Relaxed structures: I4/mcm Nb5Ge3(110) on R-3m Bi(01-12)

3 cells of Nb5Ge3(110) on 5 of Bi(01-12), with [1-1-3] along [4-3-11]; the film is strained by +1.1% and −2.9% in the plane and +0.8% along its normal. The learned potential PET-MAD placed the film on the substrate, for up to three pairs of terminations. DFT then relaxed up to 6 Å on each side of the interface, with the rest of the substrate held and the rest of the film rigid, and the same atoms of each slab alone.

The interface (40 Bi, 36 Ge and 60 Nb atoms), relaxed in r2SCAN+rVV10:
136
Lattice="-9.0474 4.7916 0 -4.5237 -9.5832 0 0 0 38.4" pbc="T T F"
Bi -9.057 -6.556 6.556
Bi -4.533 -6.556 6.556
Bi -11.318 -4.536 6.619
Bi -6.794 -4.536 6.619
Bi -2.271 -4.536 6.619
Bi -9.057 -1.764 6.556
Bi -4.533 -1.764 6.556
Bi -6.794 0.256 6.619
Bi -2.271 0.256 6.619
Bi -9.057 3.027 6.556
Bi -9.055 -6.973 9.632
Bi -4.531 -6.974 9.632
Bi -9.055 -2.182 9.632
Bi -4.531 -2.182 9.632
Bi -9.055 2.61 9.632
Bi -11.317 -4.241 9.669
Bi -6.793 -4.241 9.669
Bi -2.27 -4.241 9.669
Bi -6.793 0.551 9.669
Bi -2.27 0.551 9.669
Bi -9.05 -6.63 12.811
Bi -6.766 -4.635 12.835
Bi -6.751 0.052 12.826
Bi -9.042 3.011 12.84
Bi -4.503 -6.654 12.928
Bi -11.288 -4.576 12.916
Bi -2.254 -4.627 12.925
Bi -9.027 -1.915 12.868
Bi -4.434 -1.915 12.963
Bi -2.32 0.239 12.952
Bi -7.739 1.665 15.461
Bi -7.001 -7.275 15.906
Bi -8.075 -3.609 15.926
Bi -10.258 0.13 16.024
Bi -3.019 -1.85 16.308
Bi -9.089 4.514 16.375
Bi -9.985 -6.134 16.786
Bi -5.001 -4.582 16.828
Bi -11.879 -2.672 16.982
Bi -5.732 -0.5 16.995
Nb -5.53 -7.38 18.496
Nb -7.028 -2.703 18.535
Nb -3.758 1.293 18.482
Nb -8.609 2.092 18.459
Nb -9.626 -3.607 18.566
Nb -2.187 -3.6 18.612
Ge -7.596 -5.514 18.733
Ge -9.114 -0.761 18.658
Ge -1.686 -0.663 18.705
Nb -12.713 -4.671 19.425
Nb -4.12 -1.597 19.418
Nb -10.031 -6.331 19.682
Nb -5.214 -4.682 19.695
Nb -11.578 -1.489 19.654
Nb -6.782 0.186 19.655
Ge -4.64 -7.161 21.016
Ge -10.669 -3.865 21.015
Ge -6.142 -2.313 21.035
Nb -1.271 -1.907 21.033
Ge -4.606 0.889 21.01
Ge -7.691 2.474 21.003
Nb -7.293 -6.713 21.101
Nb -7.994 -4.299 21.102
Ge -3.116 -3.861 21.089
Nb -8.798 -1.916 21.087
Nb -9.517 0.483 21.067
Nb -1.972 0.493 21.066
Nb -10.067 -6.37 22.506
Nb -12.764 -4.673 22.463
Nb -5.242 -4.661 22.528
Nb -11.579 -1.567 22.495
Nb -4.031 -1.552 22.479
Nb -6.741 0.143 22.491
Ge -1.61 -0.724 23.443
Ge -7.654 -5.518 23.473
Ge -9.162 -0.706 23.455
Nb -5.526 -7.421 23.595
Nb -9.767 -3.616 23.602
Nb -2.228 -3.6 23.618
Nb -7.039 -2.604 23.616
Nb -3.731 1.169 23.6
Nb -8.545 2.184 23.596
Ge -11.417 -5.507 24.661
Ge -3.878 -5.507 24.661
Ge -12.172 -3.112 24.66
Ge -4.633 -3.112 24.66
Ge -5.386 -0.716 24.661
Ge -6.141 1.68 24.66
Nb -9.008 -6.01 25.718
Nb -6.286 -5.012 25.719
Nb -10.515 -1.219 25.718
Nb -2.976 -1.219 25.718
Nb -7.794 -0.22 25.719
Nb -0.254 -0.22 25.719
Ge -6.892 -7.907 25.891
Ge -8.4 -3.115 25.891
Ge -9.908 1.676 25.891
Nb -4.486 -7.049 26.807
Nb -10.81 -3.971 26.807
Nb -3.27 -3.971 26.807
Nb -5.994 -2.257 26.807
Nb -4.778 0.821 26.807
Nb -7.502 2.534 26.807
Nb -7.249 -6.708 28.29
Ge -9.897 -6.301 28.272
Ge -12.939 -4.718 28.272
Ge -5.4 -4.718 28.272
Nb -8.047 -4.309 28.29
Nb -8.757 -1.916 28.29
Nb -1.217 -1.916 28.29
Ge -11.405 -1.51 28.272
Ge -3.866 -1.51 28.272
Ge -6.908 0.073 28.272
Nb -9.555 0.482 28.29
Nb -2.015 0.482 28.29
Nb -4.512 -7.053 29.696
Nb -10.784 -3.964 29.695
Nb -3.244 -3.964 29.695
Nb -6.019 -2.261 29.696
Nb -4.752 0.828 29.695
Nb -7.527 2.53 29.696
Ge -6.893 -7.903 30.729
Ge -8.401 -3.111 30.729
Ge -9.909 1.681 30.729
Nb -9.03 -6.006 30.794
Nb -6.26 -5.008 30.794
Nb -10.538 -1.215 30.794
Nb -2.999 -1.215 30.794
Nb -7.767 -0.217 30.794
Nb -0.228 -0.216 30.794
Ge -12.169 -3.108 31.837
Ge -4.63 -3.108 31.837
Ge -6.138 1.684 31.837
Ge -11.414 -5.504 31.899
Ge -3.874 -5.504 31.899
Ge -5.382 -0.712 31.899

The strained slab of I4/mcm Nb5Ge3(110) alone (36 Ge and 60 Nb atoms), relaxed in r2SCAN+rVV10:
96
Lattice="-9.0474 4.7916 0 -4.5237 -9.5832 0 0 0 26.88" pbc="T T F"
Ge -7.637 -5.519 6.723
Ge -9.145 -0.727 6.723
Ge -1.606 -0.727 6.723
Nb -5.546 -7.464 6.839
Nb -9.73 -3.575 6.838
Nb -2.191 -3.575 6.838
Nb -7.054 -2.672 6.839
Nb -3.699 1.217 6.838
Nb -8.562 2.12 6.839
Nb -10.026 -6.343 7.86
Nb -12.788 -4.694 7.859
Nb -5.248 -4.694 7.859
Nb -11.534 -1.551 7.86
Nb -3.994 -1.551 7.86
Nb -6.756 0.098 7.859
Ge -4.638 -7.147 9.27
Nb -7.283 -6.713 9.25
Nb -7.992 -4.325 9.251
Ge -10.637 -3.89 9.27
Ge -3.097 -3.89 9.27
Ge -6.146 -2.355 9.27
Nb -8.791 -1.921 9.25
Nb -1.251 -1.921 9.25
Nb -9.5 0.467 9.251
Nb -1.961 0.467 9.251
Ge -4.605 0.901 9.27
Ge -7.654 2.436 9.27
Nb -10.057 -6.361 10.701
Nb -12.757 -4.676 10.701
Nb -5.218 -4.676 10.701
Nb -11.565 -1.57 10.701
Nb -4.025 -1.57 10.701
Nb -6.726 0.116 10.701
Ge -7.637 -5.519 11.647
Ge -9.145 -0.727 11.647
Ge -1.605 -0.727 11.647
Nb -5.519 -7.415 11.824
Nb -9.756 -3.622 11.823
Nb -2.217 -3.622 11.823
Nb -7.026 -2.623 11.824
Nb -3.724 1.169 11.823
Nb -8.534 2.168 11.824
Ge -11.407 -5.518 12.873
Ge -3.868 -5.518 12.873
Ge -12.162 -3.122 12.872
Ge -4.622 -3.122 12.872
Ge -5.376 -0.726 12.873
Ge -6.13 1.669 12.872
Nb -8.997 -6.021 13.93
Nb -6.275 -5.022 13.931
Nb -10.505 -1.229 13.93
Nb -2.966 -1.229 13.93
Nb -7.783 -0.231 13.931
Nb -0.244 -0.231 13.931
Ge -6.882 -7.917 14.103
Ge -8.39 -3.126 14.103
Ge -9.898 1.666 14.103
Nb -4.476 -7.059 15.019
Nb -10.799 -3.981 15.019
Nb -3.26 -3.981 15.019
Nb -5.984 -2.268 15.019
Nb -4.768 0.811 15.019
Nb -7.492 2.524 15.019
Nb -7.238 -6.718 16.502
Ge -9.887 -6.312 16.484
Ge -12.929 -4.729 16.484
Ge -5.389 -4.729 16.484
Nb -8.037 -4.32 16.502
Nb -8.746 -1.927 16.502
Nb -1.207 -1.927 16.502
Ge -11.395 -1.52 16.484
Ge -3.855 -1.52 16.484
Ge -6.897 0.063 16.484
Nb -9.544 0.472 16.502
Nb -2.005 0.472 16.502
Nb -4.501 -7.063 17.908
Nb -10.773 -3.974 17.907
Nb -3.234 -3.974 17.907
Nb -6.009 -2.272 17.908
Nb -4.742 0.817 17.907
Nb -7.517 2.52 17.908
Ge -6.883 -7.913 18.941
Ge -8.391 -3.121 18.941
Ge -9.899 1.67 18.941
Nb -9.02 -6.017 19.006
Nb -6.249 -5.019 19.006
Nb -10.528 -1.225 19.006
Nb -2.988 -1.225 19.006
Nb -7.757 -0.227 19.006
Nb -0.217 -0.227 19.006
Ge -12.159 -3.118 20.049
Ge -4.62 -3.118 20.049
Ge -6.127 1.674 20.049
Ge -11.403 -5.514 20.111
Ge -3.864 -5.514 20.111
Ge -5.372 -0.723 20.111

The interface (40 Bi, 36 Ge and 60 Nb atoms), relaxed in r2SCAN+rVV10:
136
Lattice="-9.0474 4.7916 0 -4.5237 -9.5832 0 0 0 40.32" pbc="T T F"
Bi -9.057 -6.556 7.343
Bi -4.533 -6.556 7.343
Bi -9.057 -1.764 7.343
Bi -4.533 -1.764 7.343
Bi -9.057 3.027 7.343
Bi -11.318 -4.536 7.406
Bi -6.794 -4.536 7.406
Bi -2.271 -4.536 7.406
Bi -6.794 0.256 7.406
Bi -2.271 0.256 7.406
Bi -9.055 -6.973 10.42
Bi -4.531 -6.974 10.42
Bi -9.055 -2.182 10.42
Bi -4.531 -2.182 10.42
Bi -9.055 2.61 10.42
Bi -11.317 -4.241 10.457
Bi -6.793 -4.241 10.457
Bi -2.27 -4.241 10.457
Bi -6.793 0.551 10.457
Bi -2.27 0.551 10.457
Bi -4.502 -6.635 13.624
Bi -4.575 -1.795 13.622
Bi -2.286 0.132 13.627
Bi -9.041 -6.601 13.694
Bi -6.804 -4.589 13.748
Bi -2.252 -4.612 13.721
Bi -8.975 2.919 13.711
Bi -11.303 -4.575 13.827
Bi -9.001 -1.839 13.758
Bi -6.823 0.266 13.768
Bi -5.601 -8.225 16.374
Bi -4.271 -3.43 16.365
Bi -8.752 0.856 16.404
Bi -4.077 1.606 16.941
Bi -9.27 -3.274 17.135
Bi -1.827 -1.815 17.283
Bi -6.893 -5.369 17.4
Bi -11.703 -1.065 17.66
Bi -12.038 -5.351 17.916
Bi -6.26 -0.926 18.036
Ge -7.135 1.605 18.726
Ge -4.225 -7.813 18.856
Ge -5.451 -3.379 18.933
Nb -6.654 -7.471 19.7
Nb -3.04 -3.653 19.77
Nb -10.683 -3.567 19.81
Nb -7.968 -2.714 19.783
Nb -4.727 1.136 19.81
Nb -9.488 2.165 19.793
Ge -8.677 -5.545 19.941
Ge -9.976 -0.736 19.933
Ge -2.601 -0.701 19.886
Nb -3.461 -6.296 20.844
Nb -7.607 0.029 20.835
Nb -0.134 0.016 20.844
Nb -6.555 3.228 20.779
Nb -6.197 -4.832 20.918
Nb -5.003 -1.559 20.85
Ge -5.593 -7.224 22.251
Nb -8.255 -6.758 22.328
Nb -8.965 -4.355 22.337
Ge -11.61 -3.911 22.299
Ge -4.056 -3.902 22.283
Ge -7.092 -2.406 22.302
Nb -9.729 -1.96 22.322
Nb -2.186 -1.947 22.283
Nb -10.457 0.44 22.325
Nb -2.943 0.437 22.332
Ge -5.588 0.887 22.328
Ge -8.586 2.377 22.305
Nb -4.672 -9.487 23.754
Nb -3.49 -6.395 23.756
Nb -6.182 -4.717 23.761
Nb -4.979 -1.618 23.76
Nb -7.692 0.078 23.762
Nb -6.497 3.197 23.765
Ge -8.599 -5.557 24.695
Ge -10.107 -0.765 24.695
Ge -2.568 -0.765 24.695
Nb -6.483 -7.454 24.865
Nb -10.713 -3.66 24.866
Nb -3.173 -3.66 24.866
Nb -7.991 -2.662 24.865
Nb -4.681 1.131 24.866
Nb -9.499 2.129 24.865
Ge -4.076 -7.952 25.922
Ge -4.829 -5.555 25.923
Ge -5.584 -3.16 25.922
Ge -6.337 -0.764 25.923
Ge -7.092 1.631 25.922
Ge -7.845 4.028 25.923
Nb -9.959 -6.059 26.981
Nb -7.237 -5.06 26.982
Nb -11.467 -1.267 26.981
Nb -3.927 -1.267 26.981
Nb -8.745 -0.268 26.982
Nb -1.206 -0.268 26.982
Ge -9.351 -3.163 27.153
Ge -1.812 -3.164 27.153
Ge -3.32 1.628 27.153
Nb -5.437 -7.107 28.078
Nb -11.762 -4.008 28.078
Nb -4.223 -4.008 28.078
Nb -6.945 -2.316 28.078
Nb -5.731 0.784 28.078
Nb -8.453 2.476 28.078
Ge -3.315 -6.308 29.52
Ge -6.343 -4.808 29.522
Ge -4.823 -1.516 29.52
Ge -7.851 -0.016 29.522
Ge -0.311 -0.016 29.522
Ge -6.331 3.275 29.52
Nb -8.207 -6.761 29.559
Nb -8.989 -4.357 29.558
Nb -9.715 -1.969 29.559
Nb -2.175 -1.969 29.559
Nb -10.497 0.435 29.558
Nb -2.957 0.435 29.558
Nb -5.418 -7.178 30.948
Nb -11.777 -3.938 30.948
Nb -4.238 -3.938 30.948
Nb -6.926 -2.387 30.948
Nb -5.746 0.853 30.948
Nb -8.434 2.405 30.948
Nb -9.963 -6.053 32.022
Nb -7.228 -5.067 32.023
Ge -9.35 -3.161 31.997
Ge -1.81 -3.161 31.997
Nb -11.471 -1.261 32.022
Nb -3.932 -1.261 32.022
Nb -8.736 -0.276 32.023
Nb -1.196 -0.276 32.023
Ge -3.318 1.631 31.997
Ge -4.829 -5.56 33
Ge -6.336 -0.768 33
Ge -7.844 4.024 33

The strained slab of I4/mcm Nb5Ge3(110) alone (36 Ge and 60 Nb atoms), relaxed in r2SCAN+rVV10:
96
Lattice="-9.0474 4.7916 0 -4.5237 -9.5832 0 0 0 28" pbc="T T F"
Ge -4.084 -7.966 6.921
Ge -5.591 -3.174 6.921
Ge -7.1 1.617 6.922
Ge -8.607 -5.57 7.845
Ge -10.115 -0.779 7.845
Ge -2.576 -0.779 7.845
Nb -6.469 -7.475 7.9
Nb -10.746 -3.667 7.9
Nb -3.206 -3.667 7.9
Nb -7.976 -2.684 7.9
Nb -4.715 1.125 7.9
Nb -9.485 2.108 7.9
Nb -3.497 -6.337 8.956
Nb -6.178 -4.804 8.955
Nb -5.005 -1.545 8.956
Nb -7.685 -0.012 8.956
Nb -0.146 -0.012 8.956
Nb -6.513 3.247 8.956
Ge -5.599 -7.226 10.385
Nb -8.241 -6.761 10.374
Nb -8.974 -4.38 10.373
Ge -11.616 -3.915 10.386
Ge -4.077 -3.915 10.386
Ge -7.107 -2.434 10.385
Nb -9.749 -1.969 10.374
Nb -2.21 -1.969 10.374
Nb -10.482 0.412 10.373
Nb -2.942 0.412 10.373
Ge -5.584 0.877 10.386
Ge -8.615 2.358 10.385
Nb -3.493 -6.42 11.84
Nb -6.184 -4.72 11.84
Nb -5 -1.629 11.84
Nb -7.692 0.072 11.84
Nb -0.152 0.072 11.84
Nb -6.508 3.163 11.84
Ge -8.609 -5.57 12.772
Ge -10.117 -0.778 12.772
Ge -2.577 -0.778 12.772
Nb -6.492 -7.467 12.942
Nb -10.722 -3.674 12.943
Nb -3.183 -3.674 12.943
Nb -8 -2.675 12.942
Nb -4.691 1.118 12.943
Nb -9.508 2.116 12.942
Ge -4.085 -7.965 13.999
Ge -4.839 -5.568 14
Ge -5.593 -3.173 13.999
Ge -6.346 -0.777 14
Ge -7.101 1.618 13.999
Ge -7.854 4.015 14
Nb -9.968 -6.072 15.058
Nb -7.246 -5.073 15.059
Nb -11.476 -1.28 15.058
Nb -3.937 -1.28 15.058
Nb -8.754 -0.281 15.059
Nb -1.215 -0.281 15.059
Ge -9.361 -3.177 15.23
Ge -1.821 -3.177 15.23
Ge -3.329 1.615 15.23
Nb -5.447 -7.12 16.155
Nb -11.771 -4.021 16.155
Nb -4.232 -4.021 16.155
Nb -6.955 -2.329 16.155
Nb -5.74 0.771 16.155
Nb -8.463 2.463 16.155
Nb -8.216 -6.774 17.636
Ge -3.325 -6.321 17.597
Ge -6.352 -4.821 17.599
Nb -8.998 -4.37 17.635
Nb -9.724 -1.982 17.636
Nb -2.185 -1.982 17.636
Ge -4.833 -1.529 17.597
Ge -7.86 -0.029 17.599
Ge -0.321 -0.029 17.599
Nb -10.506 0.422 17.635
Nb -2.967 0.422 17.635
Ge -6.341 3.262 17.597
Nb -5.428 -7.192 19.025
Nb -11.787 -3.952 19.025
Nb -4.247 -3.952 19.025
Nb -6.936 -2.4 19.025
Nb -5.755 0.84 19.025
Nb -8.443 2.392 19.025
Nb -9.973 -6.066 20.098
Nb -7.237 -5.08 20.1
Ge -9.359 -3.174 20.074
Ge -1.82 -3.174 20.074
Nb -11.481 -1.274 20.098
Nb -3.941 -1.274 20.098
Nb -8.745 -0.289 20.1
Nb -1.206 -0.289 20.1
Ge -3.328 1.618 20.074
Ge -4.838 -5.573 21.077
Ge -6.346 -0.781 21.077
Ge -7.854 4.011 21.077

The interface (40 Bi, 36 Ge and 60 Nb atoms), relaxed in r2SCAN+rVV10:
136
Lattice="-9.0474 4.7916 0 -4.5237 -9.5832 0 0 0 40.32" pbc="T T F"
Bi -9.057 -6.556 7.428
Bi -4.533 -6.556 7.428
Bi -9.057 -1.764 7.428
Bi -4.533 -1.764 7.428
Bi -9.057 3.027 7.428
Bi -11.318 -4.536 7.491
Bi -6.794 -4.536 7.491
Bi -2.271 -4.536 7.491
Bi -6.794 0.256 7.491
Bi -2.271 0.256 7.491
Bi -9.055 -6.973 10.505
Bi -4.531 -6.974 10.505
Bi -11.317 -4.241 10.542
Bi -6.793 -4.241 10.542
Bi -2.27 -4.241 10.542
Bi -9.055 -2.182 10.505
Bi -4.531 -2.182 10.505
Bi -6.793 0.551 10.542
Bi -2.27 0.551 10.542
Bi -9.055 2.61 10.505
Bi -11.334 -4.605 13.727
Bi -8.957 -6.587 13.834
Bi -4.498 -6.55 13.838
Bi -6.774 -4.497 13.828
Bi -2.256 -4.531 13.831
Bi -8.991 -1.804 13.85
Bi -4.466 -1.79 13.772
Bi -2.239 0.214 13.839
Bi -6.774 0.287 13.843
Bi -9.033 2.945 13.8
Bi -11.382 -4.059 16.852
Bi -9.095 -2.074 16.911
Bi -8.752 -7.106 17.004
Bi -6.56 0.466 16.959
Bi -4.86 -2.199 17.058
Bi -4.516 -6.68 17.155
Bi -2.032 -4.207 17.321
Bi -1.733 0.496 17.79
Bi -7.103 -4.216 17.926
Bi -8.769 2.467 18.036
Ge -10.226 -5.981 19.538
Ge -11.071 -3.633 19.636
Ge -11.863 -1.226 19.58
Ge -4.234 -1.164 19.59
Ge -5.07 1.197 19.64
Ge -3.59 -3.61 19.707
Nb -4.496 -7.902 20.587
Nb -5.973 -3.081 20.649
Nb -10.159 0.722 20.593
Ge -6.558 -6.025 20.746
Nb -8.626 -4.069 20.661
Ge -8.058 -1.164 20.695
Nb -2.637 0.721 20.671
Nb -7.461 1.732 20.663
Ge -9.586 3.645 20.744
Nb -11.71 -5.16 21.745
Nb -10.442 -2.019 21.706
Nb -2.897 -2.043 21.748
Nb -5.669 -0.356 21.74
Nb -8.949 -6.821 21.766
Nb -4.167 -5.176 21.758
Ge -12.593 -2.821 23.137
Nb -6.195 -7.191 23.196
Nb -6.906 -4.786 23.18
Ge -9.557 -4.372 23.168
Ge -5.05 -2.809 23.169
Nb -7.705 -2.391 23.164
Nb -8.413 0.005 23.175
Nb -0.879 0.003 23.198
Ge -11.059 0.419 23.151
Ge -3.532 0.413 23.184
Ge -6.562 1.984 23.183
Nb -9.213 2.395 23.172
Nb -8.96 -6.839 24.641
Nb -11.676 -5.13 24.636
Nb -4.135 -5.145 24.635
Nb -2.936 -2.054 24.647
Nb -10.48 -2.048 24.627
Nb -5.649 -0.348 24.641
Ge -6.552 -5.989 25.57
Ge -8.06 -1.198 25.57
Ge -9.568 3.594 25.57
Nb -4.436 -7.887 25.739
Nb -8.666 -4.093 25.741
Nb -5.944 -3.095 25.739
Nb -10.174 0.698 25.741
Nb -2.634 0.698 25.741
Nb -7.452 1.696 25.739
Ge -10.322 -5.988 26.798
Ge -11.076 -3.593 26.797
Ge -3.537 -3.593 26.797
Ge -11.83 -1.197 26.798
Ge -4.29 -1.197 26.798
Ge -5.045 1.199 26.797
Nb -7.912 -6.492 27.856
Nb -5.19 -5.493 27.857
Nb -9.42 -1.7 27.856
Nb -1.88 -1.7 27.856
Nb -6.698 -0.701 27.857
Nb -8.206 4.09 27.857
Ge -5.796 -8.388 28.028
Ge -7.304 -3.596 28.028
Ge -8.812 1.195 28.028
Nb -9.716 -4.442 28.963
Nb -2.177 -4.442 28.963
Nb -12.437 -2.747 28.964
Nb -4.897 -2.747 28.964
Nb -3.684 0.35 28.963
Nb -6.405 2.045 28.964
Nb -6.154 -7.187 30.436
Ge -8.804 -6.763 30.39
Ge -11.837 -5.22 30.39
Ge -4.298 -5.22 30.39
Nb -6.948 -4.795 30.439
Nb -7.662 -2.396 30.436
Ge -10.312 -1.971 30.39
Ge -2.773 -1.971 30.39
Ge -5.806 -0.428 30.39
Nb -8.456 -0.003 30.439
Nb -0.916 -0.003 30.439
Nb -9.17 2.396 30.436
Nb -9.702 -4.411 31.819
Nb -2.163 -4.411 31.819
Nb -12.447 -2.775 31.823
Nb -4.907 -2.775 31.823
Nb -3.67 0.381 31.819
Nb -6.415 2.017 31.823
Nb -7.868 -6.427 32.83
Nb -5.232 -5.551 32.827
Nb -9.376 -1.635 32.83
Nb -1.836 -1.635 32.83
Nb -6.74 -0.759 32.827
Nb -8.248 4.033 32.827
Ge -5.797 -8.383 32.908
Ge -7.304 -3.591 32.908
Ge -8.812 1.2 32.908

The strained slab of I4/mcm Nb5Ge3(110) alone (36 Ge and 60 Nb atoms), relaxed in r2SCAN+rVV10:
96
Lattice="-9.0474 4.7916 0 -4.5237 -9.5832 0 0 0 26.88" pbc="T T F"
Ge -10.313 -5.971 6.779
Ge -11.065 -3.575 6.775
Ge -3.525 -3.575 6.776
Ge -11.82 -1.179 6.777
Ge -4.28 -1.179 6.778
Ge -5.034 1.217 6.774
Nb -4.405 -7.865 7.915
Ge -6.542 -5.971 7.881
Nb -8.678 -4.077 7.916
Nb -5.913 -3.073 7.915
Ge -8.05 -1.18 7.881
Nb -10.186 0.714 7.916
Nb -2.647 0.715 7.916
Nb -7.421 1.718 7.915
Ge -9.558 3.612 7.881
Nb -8.919 -6.822 8.96
Nb -11.705 -5.12 8.961
Nb -4.165 -5.12 8.96
Nb -10.427 -2.03 8.96
Nb -2.888 -2.03 8.961
Nb -5.673 -0.328 8.96
Nb -6.193 -7.173 10.396
Nb -6.891 -4.769 10.396
Ge -9.555 -4.372 10.405
Ge -12.577 -2.778 10.404
Ge -5.037 -2.779 10.404
Nb -7.701 -2.382 10.397
Nb -8.399 0.023 10.396
Nb -0.86 0.023 10.396
Ge -11.063 0.42 10.405
Ge -3.523 0.42 10.405
Ge -6.545 2.013 10.404
Nb -9.209 2.41 10.397
Nb -8.955 -6.826 11.873
Nb -11.67 -5.116 11.873
Nb -4.13 -5.116 11.873
Nb -10.463 -2.034 11.873
Nb -2.923 -2.034 11.873
Nb -5.638 -0.325 11.873
Ge -6.543 -5.971 12.799
Ge -8.051 -1.179 12.799
Ge -9.559 3.613 12.799
Nb -4.427 -7.868 12.969
Nb -8.657 -4.075 12.97
Nb -5.935 -3.076 12.969
Nb -10.164 0.717 12.97
Nb -2.625 0.717 12.97
Nb -7.443 1.715 12.969
Ge -10.312 -5.97 14.027
Ge -11.067 -3.574 14.026
Ge -3.528 -3.574 14.026
Ge -11.82 -1.178 14.027
Ge -4.281 -1.178 14.027
Ge -5.036 1.217 14.026
Nb -7.903 -6.473 15.085
Nb -5.181 -5.474 15.086
Nb -9.411 -1.681 15.085
Nb -1.871 -1.681 15.085
Nb -6.689 -0.683 15.086
Nb -8.197 4.109 15.086
Ge -5.787 -8.369 15.257
Ge -7.295 -3.578 15.257
Ge -8.803 1.214 15.257
Nb -9.707 -4.423 16.192
Nb -2.167 -4.423 16.192
Nb -12.428 -2.728 16.193
Nb -4.888 -2.728 16.193
Nb -3.675 0.369 16.192
Nb -6.396 2.063 16.193
Ge -8.795 -6.744 17.619
Ge -11.828 -5.201 17.619
Ge -4.289 -5.201 17.619
Ge -10.303 -1.952 17.619
Ge -2.764 -1.952 17.619
Ge -5.796 -0.409 17.619
Nb -6.145 -7.168 17.665
Nb -6.939 -4.776 17.669
Nb -7.653 -2.377 17.665
Nb -8.447 0.015 17.669
Nb -0.907 0.015 17.669
Nb -9.161 2.415 17.665
Nb -9.693 -4.392 19.048
Nb -2.153 -4.392 19.048
Nb -3.661 0.4 19.048
Nb -12.438 -2.756 19.052
Nb -4.898 -2.756 19.052
Nb -6.406 2.036 19.052
Ge -5.787 -8.364 20.137
Nb -7.859 -6.408 20.059
Nb -5.223 -5.532 20.056
Ge -7.295 -3.572 20.137
Nb -9.367 -1.617 20.059
Nb -1.827 -1.617 20.059
Nb -6.731 -0.74 20.056
Ge -8.803 1.219 20.137
Nb -8.239 4.051 20.056
